Relaxed crystal structures

CuZnAsO4 (R3), relaxed in r2SCAN+U:
{"group": "R3", "cell": {"a": 14.418, "c": 9.562}, "sites": [["Cu", "9b", 0.0237, 0.2129, 0.085], ["Zn", "9b", 0.0219, 0.2144, 0.4122], ["As", "9b", 0.2144, 0.1952, 0.2471], ["O", "9b", 0.106, 0.2117, 0.2562], ["O", "9b", 0.3247, 0.3185, 0.2522], ["O", "9b", 0.2133, 0.1222, 0.3866], ["O", "9b", 0.2077, 0.1319, 0.0947], ["Zn", "9b", 0.9859, 0.791, 0.9136], ["Cu", "9b", 0.9807, 0.7903, 0.5766], ["As", "9b", 0.7904, 0.8021, 0.7471], ["O", "9b", 0.8986, 0.7851, 0.7573], ["O", "9b", 0.6803, 0.6786, 0.7421], ["O", "9b", 0.7978, 0.8696, 0.5981], ["O", "9b", 0.7878, 0.8712, 0.8881]]}

Cu2Zn3(AsO4)3 (C2/c), relaxed in r2SCAN+U:
{"group": "C2/c", "cell": {"a": 11.966, "b": 12.948, "c": 6.701, "beta": 112.89}, "sites": [["Cu", "4a", 0, 0, 0], ["Cu", "4e", 0, 0.5025, 0.25], ["Zn", "4e", 0, 0.2574, 0.25], ["Zn", "8f", 0.2853, 0.656, 0.3781], ["As", "4e", 0, 0.7119, 0.25], ["As", "8f", 0.233, 0.8826, 0.1244], ["O", "8f", 0.4641, 0.718, 0.5219], ["O", "8f", 0.1062, 0.6185, 0.2656], ["O", "8f", 0.3374, 0.6727, 0.1209], ["O", "8f", 0.1152, 0.3917, 0.3136], ["O", "8f", 0.2139, 0.8108, 0.3183], ["O", "8f", 0.3294, 0.5015, 0.3846]]}

CuZnAsO4 (P31), relaxed in r2SCAN+U:
{"group": "P3_1", "cell": {"a": 5.448, "c": 11.592}, "sites": [["Cu", "3a", 0.0707, 0.0029, 0.093], ["Zn", "3a", 0.4473, -0.0282, 0.3328], ["As", "3a", 0.4795, 0.0291, 0.8409], ["O", "3a", 0.3892, 0.2752, 0.3995], ["O", "3a", 0.0816, 0.6664, 0.2885], ["O", "3a", 0.4295, 0.3012, 0.8702], ["O", "3a", 0.1603, 0.7667, 0.7878]]}

CuZn2As2O6 (Pbam), relaxed in r2SCAN+U:
{"group": "Pbam", "cell": {"a": 6.102, "b": 14.045, "c": 8.002}, "sites": [["Cu", "4f", 0.5, 0, 0.3222], ["Zn", "8i", 0.4116, 0.2259, 0.2115], ["As", "4h", 0.1072, 0.1241, 0.5], ["As", "4g", 0.7346, 0.0902, 0], ["O", "4h", 0.3844, 0.0816, 0.5], ["O", "4g", 0.3151, 0.2876, 0], ["O", "8i", 0.1376, 0.2025, 0.328], ["O", "8i", 0.4557, 0.898, 0.1672]]}

Cu2Zn3(AsO4)3 (P-1), relaxed in r2SCAN+U:
{"group": "P-1", "cell": {"a": 8.664, "b": 8.553, "c": 8.802, "alpha": 106.02, "beta": 110.52, "gamma": 105.61}, "sites": [["Cu", "2i", 0.1082, 0.2312, 0.8661], ["Cu", "2i", 0.8364, 0.1446, 0.3209], ["Zn", "2i", 0.2756, 0.8956, 0.1213], ["Zn", "2i", 0.4358, 0.6006, 0.211], ["Zn", "2i", 0.1948, 0.4616, 0.6135], ["As", "2i", 0.488, 0.2229, 0.0553], ["As", "2i", 0.0491, 0.4621, 0.2192], ["As", "2i", 0.219, 0.0792, 0.4532], ["O", "2i", 0.3811, 0.3614, 0.0566], ["O", "2i", 0.0311, 0.3596, 0.36], ["O", "2i", 0.3123, 0.0855, 0.3167], ["O", "2i", 0.5809, 0.2427, 0.9157], ["O", "2i", 0.9213, 0.5794, 0.236], ["O", "2i", 0.2798, 0.9568, 0.5621], ["O", "2i", 0.6555, 0.283, 0.2615], ["O", "2i", 0.2633, 0.5965, 0.2984], ["O", "2i", 0.3113, 0.296, 0.61], ["O", "2i", 0.3298, 0.0157, 0.9698], ["O", "2i", 0.966, 0.3001, 0.0142], ["O", "2i", -0.0095, 1.0087, 0.3336]]}

Cu5(AsO4)3 (C2/c), relaxed in r2SCAN+U:
{"group": "C2/c", "cell": {"a": 12.223, "b": 12.457, "c": 7.297, "beta": 118.6}, "sites": [["Cu", "4a", 0, 0, 0], ["Cu", "4e", 0, 0.5058, 0.25], ["Cu", "4e", 0, 0.264, 0.25], ["Cu", "8f", 0.277, 0.6586, 0.3652], ["As", "4e", 0, 0.7251, 0.25], ["As", "8f", 0.2303, 0.8796, 0.1184], ["O", "8f", 0.453, 0.7037, 0.5303], ["O", "8f", 0.1019, 0.6248, 0.257], ["O", "8f", 0.3516, 0.6708, 0.1235], ["O", "8f", 0.1159, 0.3892, 0.3212], ["O", "8f", 0.221, 0.8084, 0.3065], ["O", "8f", 0.3241, 0.5052, 0.3808]]}

Cu2AsO4 (Pnma), relaxed in r2SCAN+U:
{"group": "Pnma", "cell": {"a": 9.274, "b": 6.47, "c": 5.121}, "sites": [["Cu", "4a", 0, 0, 0], ["Cu", "4c", 0.3478, 0.25, 0.9797], ["As", "4c", 0.1796, 0.25, 0.4571], ["O", "4c", 0.1393, 0.25, 0.7768], ["O", "4c", 0.3638, 0.25, 0.3909], ["O", "8d", 0.1154, 0.0337, 0.3091]]}

CuZnAsO4 (Pnma), relaxed in r2SCAN+U:
{"group": "Pnma", "cell": {"a": 9.337, "b": 6.472, "c": 5.1}, "sites": [["Zn", "4a", 0, 0, 0], ["Cu", "4c", 0.3496, 0.25, 0.995], ["As", "4c", 0.1773, 0.25, 0.4748], ["O", "4c", 0.1297, 0.25, 0.7967], ["O", "4c", 0.3599, 0.25, 0.4121], ["O", "8d", 0.117, 0.0345, 0.3233]]}

Cu2AsO4 (P-1), relaxed in r2SCAN+U:
{"group": "P-1", "cell": {"a": 6.138, "b": 6.31, "c": 9.637, "alpha": 74.97, "beta": 84.39, "gamma": 78.72}, "sites": [["Cu", "2i", 0.0159, 0.118, 0.2306], ["Cu", "2i", 0.1927, 0.3497, 0.4397], ["Cu", "2i", 0.4506, 0.6089, 0.8665], ["Cu", "2i", 0.4517, 0.1609, 0.8587], ["As", "2i", 0.1069, 0.7048, 0.1149], ["As", "2i", 0.2922, 0.8038, 0.4953], ["O", "2i", 0.1187, 0.6527, 0.4529], ["O", "2i", 0.146, 0.7017, 0.9377], ["O", "2i", 0.152, 0.2422, 0.8212], ["O", "2i", 0.1886, 0.0686, 0.398], ["O", "2i", 0.2339, 0.9153, 0.1365], ["O", "2i", 0.2455, 0.4541, 0.2061], ["O", "2i", 0.2657, 0.7906, 0.6727], ["O", "2i", 0.4475, 0.2648, 0.5645]]}
